Relaxed structures: I4/mcm Ta2Ni(211) on I4/mmm Y2BiO2(001)

3 cells of Ta2Ni(211) on 8 of Y2BiO2(001), with [11-3] along [2-10]; the film is strained by +3.8% and −0.4% in the plane and −1.1% along its normal. The learned potential PET-MAD placed the film on the substrate, for up to three pairs of terminations. DFT then relaxed up to 6 Å on each side of the interface, with the rest of the substrate held and the rest of the film rigid, and the same atoms of each slab alone.

The interface (16 Bi, 30 Ni, 32 O, 60 Ta and 32 Y atoms), relaxed in r2SCAN+rVV10:
170
Lattice="3.8552 7.7103 0 -11.5655 7.7103 0 0 0 36" pbc="T T F"
Y -1.931 1.931 6.537
Y -5.786 5.787 6.537
Y -1.931 5.787 6.537
Y 1.924 5.787 6.537
Y -9.641 9.642 6.537
Y -5.786 9.642 6.537
Y -1.931 9.642 6.537
Y -5.786 13.497 6.537
O -0.004 1.931 7.505
O -5.784 3.858 7.508
O -1.929 3.858 7.508
O 1.926 3.858 7.508
O -7.714 5.787 7.505
O -3.859 5.787 7.505
O -0.004 5.787 7.505
O -9.64 7.713 7.508
O -5.785 7.713 7.508
O -1.929 7.713 7.508
O 1.926 7.713 7.508
O -7.714 9.642 7.505
O -3.859 9.642 7.505
O -0.004 9.642 7.505
O -5.785 11.568 7.508
O -7.714 13.497 7.505
Y -3.86 3.856 8.733
Y -0.005 3.856 8.733
Y -7.715 7.712 8.733
Y -3.86 7.712 8.733
Y -0.005 7.712 8.733
Y 3.85 7.712 8.733
Y -7.715 11.567 8.733
Y -3.86 11.567 8.733
Bi -1.928 1.928 10.794
Bi -5.783 5.783 10.794
Bi -1.928 5.783 10.794
Bi 1.928 5.783 10.794
Bi -9.638 9.638 10.794
Bi -5.783 9.638 10.794
Bi -1.928 9.638 10.794
Bi -5.783 13.493 10.794
Y -0.028 0.044 12.942
Y -7.709 7.692 12.915
Y -7.73 11.575 12.895
Y -3.84 11.568 12.931
Y -3.839 3.874 13.009
Y -0.028 3.866 12.985
Y -3.851 7.696 12.951
Y 0.018 7.731 12.969
O 1.921 3.864 14.041
O -9.646 7.724 14.016
O -1.918 7.71 14.04
O -7.726 9.629 13.995
O -3.856 9.638 14.043
O -5.792 11.57 13.982
O -7.731 13.518 14.004
O -0.02 1.947 14.12
O -5.788 3.876 14.112
O -7.7 5.777 14.085
O -3.849 5.793 14.15
O -0.001 5.795 14.103
O -5.784 7.686 14.073
O 1.926 7.745 14.132
O 0.02 9.658 14.104
O -1.928 3.871 14.189
Y 1.944 5.784 15.137
Y -9.622 9.635 15.126
Y -5.819 9.642 15.077
Y -1.931 9.632 15.143
Y -5.804 13.503 15.077
Y -5.791 5.798 15.194
Y -1.91 5.831 15.22
Y -1.928 1.943 15.259
Bi -7.63 11.677 17.072
Bi -0.122 7.793 17.239
Bi -7.792 7.639 17.314
Bi -11.414 7.683 17.339
Bi -3.533 7.815 17.281
Bi -4.206 3.833 17.444
Bi 0.309 3.873 17.389
Bi -4.541 11.322 17.388
Ni -1.812 9.572 18.766
Ni -6.981 9.69 18.804
Ni -0.563 1.92 18.935
Ta -5.779 13.7 19.226
Ta -4.486 6.09 19.349
Ta 0.64 6.064 19.381
Ta -1.834 4.194 19.469
Ta -9.526 9.165 19.554
Ta -4.46 9.21 19.64
Ta 0.831 9.214 19.584
Ta -2.946 11.822 19.61
Ta -8.336 11.822 19.726
Ta -1.848 7.15 19.867
Ta -6.911 7.176 20.007
Ta 3.293 7.157 20.05
Ni -4.37 3.589 20.101
Ni 0.739 3.607 20.088
Ni -5.711 11.364 20.08
Ni -3.147 5.355 21.333
Ni -4.422 13.078 21.275
Ni 1.964 5.365 21.41
Ta -0.654 1.88 21.509
Ta -1.945 9.524 21.452
Ta -7.078 9.572 21.475
Ta -9.608 7.577 21.763
Ta -4.472 7.584 21.844
Ta 0.637 7.604 21.811
Ta -0.62 4.936 21.947
Ta -5.708 4.923 21.979
Ta -6.959 12.65 21.972
Ta -4.399 10.639 22.235
Ta -3.134 2.942 22.251
Ta -9.567 10.606 22.261
Ni -7.07 7.125 22.514
Ni -1.928 7.123 22.473
Ni 3.21 7.128 22.524
Ni -10.931 8.85 23.659
Ni -5.802 8.866 23.659
Ni -0.665 8.861 23.653
Ta -3.288 5.345 23.901
Ta 1.848 5.338 23.92
Ta -4.572 13.051 23.881
Ta -0.684 3.33 24.212
Ta -7.109 11.04 24.212
Ta -1.969 11.04 24.212
Ta -8.389 8.413 24.311
Ta -3.249 8.413 24.311
Ta 1.891 8.413 24.311
Ta -5.777 6.416 24.633
Ta -0.636 6.416 24.633
Ta -7.062 14.126 24.633
Ni -3.257 2.896 24.834
Ni -9.682 10.606 24.834
Ni -4.542 10.606 24.834
Ni -1.984 4.641 26.02
Ni -8.409 12.352 26.02
Ni -3.269 12.352 26.02
Ta 0.5 1.142 26.257
Ta -5.926 8.852 26.257
Ta -0.785 8.852 26.257
Ta -4.555 4.192 26.633
Ta 0.585 4.192 26.633
Ta -8.452 6.855 26.577
Ta -3.312 6.855 26.577
Ta 1.828 6.855 26.577
Ta -5.84 11.902 26.633
Ta -1.997 2.194 27.002
Ta -8.423 9.905 27.002
Ta -3.283 9.905 27.002
Ni -5.869 6.428 27.189
Ni -0.729 6.428 27.189
Ni -7.154 14.138 27.189
Ta -2.028 4.635 28.508
Ni -9.825 8.146 28.514
Ni -4.685 8.146 28.514
Ni 0.456 8.146 28.514
Ta -8.454 12.345 28.508
Ta -3.313 12.345 28.508
Ta 0.535 2.694 28.832
Ta -5.89 10.404 28.832
Ta -0.75 10.404 28.832
Ta -7.255 7.752 28.861
Ta -2.114 7.752 28.861
Ta 3.026 7.752 28.861
Ta -4.507 5.678 29.123
Ta 0.633 5.678 29.123
Ta -5.792 13.388 29.123
Ni -2.008 2.28 29.488
Ni -8.433 9.99 29.488
Ni -3.293 9.99 29.488

The strained slab of I4/mcm Ta2Ni(211) alone (30 Ni and 60 Ta atoms), relaxed in r2SCAN+rVV10:
90
Lattice="3.8552 7.7103 0 -11.5655 7.7103 0 0 0 24" pbc="T T F"
Ni -0.573 1.903 6.753
Ni -6.998 9.613 6.753
Ni -1.857 9.613 6.753
Ta -4.486 6.208 7.115
Ta 0.654 6.208 7.116
Ta -5.771 13.918 7.116
Ta -1.758 4.103 7.342
Ta -9.561 9.167 7.346
Ta -4.42 9.167 7.346
Ta 0.72 9.167 7.346
Ta -8.184 11.813 7.343
Ta -3.043 11.813 7.343
Ni -4.351 3.698 7.707
Ni 0.79 3.698 7.707
Ta -6.949 7.213 7.697
Ta -1.81 7.213 7.696
Ta 3.331 7.214 7.697
Ni -5.635 11.408 7.707
Ni -3.142 5.421 9.044
Ni 1.999 5.421 9.044
Ni -4.427 13.131 9.044
Ta -0.634 1.934 9.229
Ta -7.059 9.644 9.229
Ta -1.919 9.644 9.23
Ta -9.612 7.648 9.598
Ta -4.471 7.648 9.598
Ta 0.669 7.648 9.598
Ta -5.731 4.979 9.68
Ta -0.591 4.979 9.68
Ta -7.016 12.69 9.68
Ta -3.122 2.998 9.993
Ta -9.547 10.709 9.993
Ta -4.407 10.709 9.993
Ni -7.052 7.196 10.237
Ni -1.912 7.196 10.237
Ni 3.228 7.197 10.237
Ni -10.921 8.932 11.404
Ni -5.78 8.932 11.404
Ni -0.64 8.932 11.404
Ta -3.254 5.417 11.623
Ta 1.887 5.417 11.623
Ta -4.539 13.128 11.623
Ta -0.655 3.407 11.949
Ta -7.08 11.118 11.949
Ta -1.94 11.118 11.949
Ta -8.36 8.49 12.048
Ta -3.22 8.49 12.048
Ta 1.92 8.49 12.048
Ta -5.747 6.493 12.369
Ta -0.607 6.493 12.369
Ta -7.032 14.203 12.369
Ni -3.227 2.973 12.57
Ni -9.653 10.683 12.57
Ni -4.513 10.683 12.57
Ni -1.954 4.718 13.756
Ni -8.38 12.429 13.756
Ni -3.239 12.429 13.756
Ta 0.529 1.219 13.993
Ta -5.896 8.929 13.993
Ta -0.756 8.929 13.993
Ta -8.423 6.932 14.314
Ta -3.283 6.932 14.314
Ta 1.858 6.932 14.314
Ta -4.526 4.269 14.369
Ta 0.614 4.269 14.369
Ta -5.811 11.979 14.369
Ta -1.968 2.271 14.739
Ta -8.393 9.982 14.739
Ta -3.253 9.982 14.739
Ni -5.84 6.505 14.926
Ni -0.699 6.505 14.926
Ni -7.125 14.215 14.926
Ta -1.999 4.712 16.245
Ta -8.424 12.422 16.245
Ta -3.284 12.422 16.245
Ni -9.796 8.223 16.25
Ni -4.655 8.223 16.25
Ni 0.485 8.223 16.25
Ta 0.564 2.771 16.569
Ta -7.225 7.829 16.597
Ta -2.085 7.829 16.597
Ta 3.055 7.829 16.597
Ta -5.861 10.481 16.569
Ta -0.721 10.481 16.569
Ta -4.478 5.755 16.859
Ta 0.662 5.755 16.859
Ta -5.763 13.465 16.859
Ni -1.979 2.357 17.224
Ni -8.404 10.067 17.224
Ni -3.264 10.067 17.224

The interface (16 Bi, 30 Ni, 32 O, 60 Ta and 32 Y atoms), relaxed in r2SCAN+rVV10:
170
Lattice="3.8552 7.7103 0 -11.5655 7.7103 0 0 0 38.4" pbc="T T F"
Y -1.931 1.931 7.262
Y -5.786 5.787 7.262
Y -1.931 5.787 7.262
Y 1.924 5.787 7.262
Y -9.641 9.642 7.262
Y -5.786 9.642 7.262
Y -1.931 9.642 7.262
Y -5.786 13.497 7.262
O -0.004 1.931 8.231
O -5.784 3.858 8.234
O -1.929 3.858 8.234
O 1.926 3.858 8.234
O -7.714 5.787 8.231
O -3.859 5.787 8.231
O -0.004 5.787 8.231
O -9.64 7.713 8.234
O -5.785 7.713 8.234
O -1.929 7.713 8.234
O 1.926 7.713 8.234
O -7.714 9.642 8.231
O -3.859 9.642 8.231
O -0.004 9.642 8.231
O -5.785 11.568 8.234
O -7.714 13.497 8.231
Y -3.86 3.856 9.458
Y -0.005 3.856 9.458
Y -7.715 7.712 9.458
Y -3.86 7.712 9.458
Y -0.005 7.712 9.458
Y 3.85 7.712 9.458
Y -7.715 11.567 9.458
Y -3.86 11.567 9.458
Bi -1.928 1.928 11.52
Bi -5.783 5.783 11.52
Bi -1.928 5.783 11.52
Bi 1.928 5.783 11.52
Bi -9.638 9.638 11.52
Bi -5.783 9.638 11.52
Bi -1.928 9.638 11.52
Bi -5.783 13.493 11.52
Y -3.853 3.876 13.63
Y -11.541 7.697 13.619
Y 0.022 3.897 13.651
Y -7.681 7.706 13.696
Y -3.872 7.718 13.71
Y -0.013 7.678 13.665
Y -7.704 11.545 13.689
Y -3.85 11.534 13.668
O 0.028 1.94 14.692
O 1.956 7.687 14.739
O -0.015 9.63 14.705
O -1.916 11.55 14.741
O -1.911 3.907 14.767
O 1.929 3.876 14.822
O -7.7 5.764 14.788
O -3.854 5.784 14.797
O -9.634 7.693 14.786
O -1.933 7.697 14.825
O -7.677 9.624 14.842
O -5.771 11.521 14.804
O -7.709 13.493 14.802
O 0.004 5.784 14.878
O -5.789 7.718 14.895
O -3.862 9.625 14.853
Y -1.922 1.948 15.719
Y -9.627 9.637 15.836
Y -5.783 13.452 15.829
Y -5.771 5.74 15.878
Y -1.951 5.797 15.926
Y 1.945 5.806 15.898
Y -1.903 9.642 15.876
Y -5.765 9.652 15.982
Bi -3.846 3.793 17.901
Bi 0.358 7.993 17.926
Bi -3.462 11.55 17.968
Bi -7.73 11.659 18.019
Bi -0.079 1.718 18.192
Bi -8.457 7.373 18.212
Bi -4 7.481 18.158
Bi -0.279 5.169 18.907
Ta -9.115 9.749 19.91
Ta -2.731 2.071 20.018
Ta -4.064 9.732 20.002
Ta -1.53 7.862 20.113
Ta -6.453 7.826 20.195
Ta 2.46 5.115 20.316
Ta -2.918 5.198 20.264
Ta -7.729 15.246 20.295
Ta -4.101 12.946 20.369
Ta -1.485 10.813 20.502
Ni 1.146 7.284 20.63
Ta -6.47 10.801 20.633
Ta -0.028 2.99 20.792
Ni -9.134 7.345 20.802
Ni -4.03 7.301 20.83
Ni -1.425 1.235 21.958
Ni -7.832 9.023 21.972
Ni -2.729 9.029 22.006
Ta -5.399 5.457 22.079
Ta -0.238 5.558 22.062
Ta -6.66 13.178 22.14
Ta -2.791 3.525 22.443
Ta -0.189 8.59 22.543
Ta -9.185 11.229 22.459
Ta -4.064 11.24 22.503
Ta -10.425 8.589 22.602
Ta -5.299 8.59 22.64
Ta -7.83 6.593 22.92
Ta -2.709 6.58 22.89
Ta 2.409 6.555 22.895
Ni -1.505 10.769 23.12
Ni -0.256 3.066 23.189
Ni -6.653 10.774 23.168
Ni -4.098 4.798 24.284
Ni 1.029 4.797 24.287
Ni -5.383 12.513 24.32
Ta -1.609 1.269 24.534
Ta -8.024 8.986 24.548
Ta -2.881 8.983 24.553
Ta -5.403 6.953 24.846
Ta -0.264 6.978 24.814
Ta -6.699 14.677 24.834
Ta -1.555 4.378 24.949
Ta -7.983 12.071 24.954
Ta -2.811 12.063 24.957
Ta 1.059 2.353 25.278
Ta -5.366 10.064 25.278
Ta -0.226 10.064 25.278
Ni -7.997 6.543 25.494
Ni -2.857 6.543 25.494
Ni 2.283 6.543 25.494
Ni -0.291 0.584 26.659
Ni -6.716 8.295 26.659
Ni -1.576 8.295 26.659
Ta -4.222 4.781 26.906
Ta 0.918 4.781 26.906
Ta -5.507 12.492 26.906
Ta -1.627 2.794 27.213
Ta -8.053 10.504 27.213
Ta -2.913 10.504 27.213
Ta -9.289 7.835 27.28
Ta -4.149 7.835 27.28
Ta 0.991 7.835 27.28
Ta -6.712 5.841 27.633
Ta -1.572 5.841 27.633
Ta -7.997 13.551 27.633
Ni 0.948 2.362 27.848
Ni -5.478 10.072 27.848
Ni -0.337 10.072 27.848
Ta -0.407 0.566 29.164
Ni -2.975 4.085 29.165
Ta -6.832 8.277 29.164
Ta -1.692 8.277 29.164
Ni -9.4 11.795 29.165
Ni -4.26 11.795 29.165
Ta -0.418 3.694 29.514
Ta -9.287 6.336 29.527
Ta -4.147 6.336 29.527
Ta 0.993 6.336 29.527
Ta -6.844 11.404 29.514
Ta -1.703 11.404 29.514
Ta -9.291 9.334 29.781
Ta -4.151 9.334 29.781
Ta 0.989 9.334 29.781
Ni -6.743 5.878 30.184
Ni -1.603 5.878 30.184
Ni -8.028 13.589 30.184
Ni -10.593 7.701 31.126
Ni -5.453 7.7 31.126
Ni -0.312 7.701 31.126

The strained slab of I4/mcm Ta2Ni(211) alone (30 Ni and 60 Ta atoms), relaxed in r2SCAN+rVV10:
90
Lattice="3.8552 7.7103 0 -11.5655 7.7103 0 0 0 25.6" pbc="T T F"
Ta -2.728 2.148 7.237
Ta -9.153 9.858 7.237
Ta -4.013 9.858 7.237
Ta -2.877 5.112 7.545
Ta 2.263 5.112 7.545
Ta -6.429 7.711 7.519
Ta -1.289 7.712 7.519
Ta 3.851 7.711 7.52
Ta -4.162 12.822 7.545
Ta -0.008 3.124 7.82
Ta -6.433 10.834 7.82
Ta -1.293 10.834 7.82
Ni -9.054 7.356 7.872
Ni -3.914 7.357 7.872
Ni 1.226 7.356 7.872
Ni -1.374 1.331 9.143
Ni -7.799 9.041 9.143
Ni -2.659 9.041 9.143
Ta -5.316 5.529 9.264
Ta -0.176 5.529 9.264
Ta -6.601 13.24 9.264
Ta -2.744 3.551 9.715
Ta -9.169 11.261 9.715
Ta -4.029 11.261 9.715
Ta -10.389 8.597 9.812
Ta -5.249 8.597 9.812
Ta -0.108 8.597 9.812
Ta -7.787 6.603 10.109
Ta -2.647 6.603 10.109
Ta 2.494 6.603 10.109
Ni -0.183 3.093 10.349
Ni -6.609 10.803 10.349
Ni -1.468 10.803 10.349
Ni -4.053 4.825 11.509
Ni 1.087 4.825 11.509
Ni -5.338 12.536 11.509
Ta -1.533 1.302 11.735
Ta -7.959 9.012 11.735
Ta -2.818 9.012 11.735
Ta -5.352 6.98 12.036
Ta -0.212 6.98 12.036
Ta -6.637 14.69 12.036
Ta -1.482 4.394 12.172
Ta -7.907 12.104 12.172
Ta -2.767 12.104 12.172
Ta 1.117 2.382 12.481
Ta -5.309 10.093 12.481
Ta -0.169 10.093 12.481
Ni -7.94 6.572 12.698
Ni -2.8 6.572 12.698
Ni 2.34 6.572 12.698
Ni -0.234 0.614 13.862
Ni -6.659 8.324 13.862
Ni -1.519 8.324 13.862
Ta -4.165 4.81 14.11
Ta 0.976 4.81 14.11
Ta -5.45 12.521 14.11
Ta -1.57 2.823 14.417
Ta -7.995 10.533 14.417
Ta -2.855 10.533 14.417
Ta -9.232 7.864 14.483
Ta -4.092 7.864 14.483
Ta 1.048 7.864 14.483
Ta -6.654 5.87 14.836
Ta -1.514 5.87 14.836
Ta -7.94 13.58 14.836
Ni 1.005 2.391 15.051
Ni -5.42 10.101 15.051
Ni -0.28 10.102 15.051
Ta -0.35 0.595 16.368
Ni -2.918 4.114 16.369
Ta -6.775 8.306 16.368
Ta -1.635 8.306 16.368
Ni -9.343 11.824 16.369
Ni -4.203 11.824 16.369
Ta -5.501 3.723 16.718
Ta -0.361 3.723 16.718
Ta -9.23 6.365 16.731
Ta -4.09 6.365 16.731
Ta 1.05 6.365 16.731
Ta -6.787 11.433 16.718
Ta -9.234 9.363 16.985
Ta -4.094 9.363 16.985
Ta 1.047 9.363 16.985
Ni -6.686 5.907 17.387
Ni -1.545 5.907 17.387
Ni -7.971 13.618 17.387
Ni -10.536 7.73 18.33
Ni -5.395 7.73 18.33
Ni -0.255 7.73 18.33

The interface (16 Bi, 30 Ni, 32 O, 60 Ta and 32 Y atoms), relaxed in r2SCAN+rVV10:
170
Lattice="3.8552 7.7103 0 -11.5655 7.7103 0 0 0 38.4" pbc="T T F"
Bi -3.863 3.854 7.168
Bi -0.008 3.854 7.168
Bi -7.718 7.71 7.168
Bi -3.863 7.71 7.168
Bi -0.008 7.71 7.168
Bi 3.848 7.71 7.168
Bi -7.718 11.565 7.168
Bi -3.863 11.565 7.168
Y -1.938 1.928 9.632
Y -5.793 5.783 9.632
Y -1.938 5.783 9.632
Y 1.917 5.783 9.632
Y -9.648 9.638 9.632
Y -5.793 9.638 9.632
Y -1.938 9.638 9.632
Y -5.793 13.493 9.632
O -0.009 1.929 10.751
O -1.936 3.856 10.751
O 1.919 3.856 10.751
O -7.719 5.784 10.751
O -3.864 5.784 10.751
O -0.008 5.784 10.751
O -9.646 7.711 10.751
O -5.791 7.711 10.751
O -1.936 7.711 10.751
O 1.919 7.711 10.751
O -7.719 9.639 10.751
O -3.864 9.639 10.751
O -0.009 9.639 10.751
O -5.791 11.566 10.751
O -1.936 11.566 10.751
O -7.719 13.494 10.751
Y -3.866 3.858 11.838
Y -0.01 3.858 11.838
Y -7.721 7.713 11.838
Y -3.866 7.713 11.838
Y -0.011 7.713 11.838
Y 3.845 7.713 11.838
Y -7.721 11.568 11.838
Y -3.866 11.568 11.838
Bi -1.928 1.928 14.048
Bi -5.783 5.783 14.048
Bi -1.928 5.783 14.048
Bi 1.928 5.783 14.048
Bi -9.638 9.638 14.048
Bi -5.783 9.638 14.048
Bi -1.928 9.638 14.048
Bi -5.783 13.493 14.048
Y -0.002 3.838 16.249
Y -7.697 11.58 16.243
Y -3.865 3.851 16.299
Y -11.547 7.727 16.305
Y -7.708 7.682 16.324
Y -3.871 7.688 16.315
Y -0.002 7.738 16.295
Y -3.852 11.591 16.286
O -9.631 11.57 17.34
O 0.019 1.938 17.421
O -1.919 3.84 17.365
O -5.789 3.866 17.406
O -3.862 5.768 17.447
O 0.005 5.779 17.371
O -1.931 7.708 17.417
O 1.932 7.727 17.405
O -7.701 9.646 17.358
O -3.869 9.643 17.372
O -0.011 9.648 17.445
O -5.787 11.589 17.384
O -7.7 13.497 17.389
O -7.715 5.778 17.453
O -9.634 7.701 17.464
O -5.785 7.694 17.473
Y -1.902 5.753 18.439
Y 1.934 5.763 18.405
Y -5.792 9.678 18.438
Y -1.914 1.943 18.505
Y -9.595 9.674 18.46
Y -1.971 9.656 18.475
Y -5.805 13.468 18.533
Y -5.792 5.749 18.555
Ni -8.182 11.723 20.77
Ni -3.118 11.711 20.795
Ni -1.814 3.992 20.865
Ta -10.909 8.2 21.329
Ta -0.592 8.175 21.325
Ta -4.36 3.47 21.405
Ta 0.789 3.508 21.42
Ta -5.766 8.198 21.399
Ta -8.118 6.15 21.492
Ta -3.031 6.113 21.518
Ta 2.177 6.108 21.539
Ta -5.624 11.227 21.454
Ta -8.262 9.339 21.686
Ta -3.077 9.324 21.724
Ta -1.812 1.606 21.79
Ni -5.599 5.726 21.815
Ni -0.47 5.74 21.805
Ni -6.862 13.454 21.815
Ni -9.49 7.484 23.177
Ni -4.34 7.466 23.2
Ni 0.784 7.463 23.197
Ta -1.926 3.971 23.436
Ta -8.347 11.662 23.397
Ta -3.198 11.672 23.402
Ta 0.711 2.003 23.718
Ta -5.715 9.717 23.738
Ta -0.588 9.706 23.715
Ta -6.95 7.037 23.842
Ta -1.797 7.031 23.828
Ta 3.339 7.04 23.839
Ta -4.403 5.039 24.106
Ta 0.743 5.032 24.099
Ta -5.68 12.763 24.1
Ni -1.872 1.535 24.348
Ni -8.29 9.248 24.325
Ni -3.15 9.244 24.33
Ni -0.611 3.266 25.536
Ni -7.041 10.984 25.529
Ni -1.898 10.978 25.53
Ta -9.645 7.479 25.749
Ta -4.505 7.481 25.757
Ta 0.633 7.474 25.755
Ta -7.055 5.458 26.072
Ta -1.915 5.458 26.072
Ta -8.34 13.168 26.072
Ta -3.195 2.83 26.171
Ta -9.62 10.541 26.171
Ta -4.48 10.541 26.171
Ta -0.582 0.833 26.492
Ta -7.007 8.543 26.492
Ta -1.867 8.543 26.492
Ni -4.487 5.023 26.693
Ni 0.653 5.023 26.693
Ni -5.772 12.733 26.693
Ni -8.355 6.769 27.879
Ni -3.214 6.769 27.879
Ni 1.926 6.769 27.879
Ta -0.731 3.269 28.116
Ta -7.156 10.979 28.116
Ta -2.016 10.979 28.116
Ta -9.683 8.982 28.437
Ta -4.542 8.982 28.437
Ta 0.598 8.982 28.437
Ta -5.786 6.319 28.492
Ta -0.646 6.319 28.492
Ta -7.071 14.03 28.492
Ta -3.228 4.322 28.861
Ta 1.912 4.322 28.861
Ta -4.513 12.032 28.861
Ni -0.674 0.845 29.048
Ni -7.099 8.555 29.048
Ni -1.959 8.555 29.048
Ni 0.51 2.563 30.373
Ta -8.399 6.762 30.367
Ta -3.259 6.762 30.367
Ta 1.881 6.762 30.367
Ni -5.915 10.273 30.373
Ni -0.775 10.273 30.373
Ta -2.06 2.17 30.72
Ta -5.836 4.822 30.691
Ta -0.696 4.822 30.691
Ta -8.485 9.88 30.72
Ta -3.345 9.88 30.72
Ta -7.121 12.532 30.691
Ta -10.878 7.805 30.982
Ta -5.738 7.805 30.982
Ta -0.598 7.805 30.982
Ni -3.239 4.407 31.347
Ni 1.902 4.407 31.347
Ni -4.523 12.117 31.347
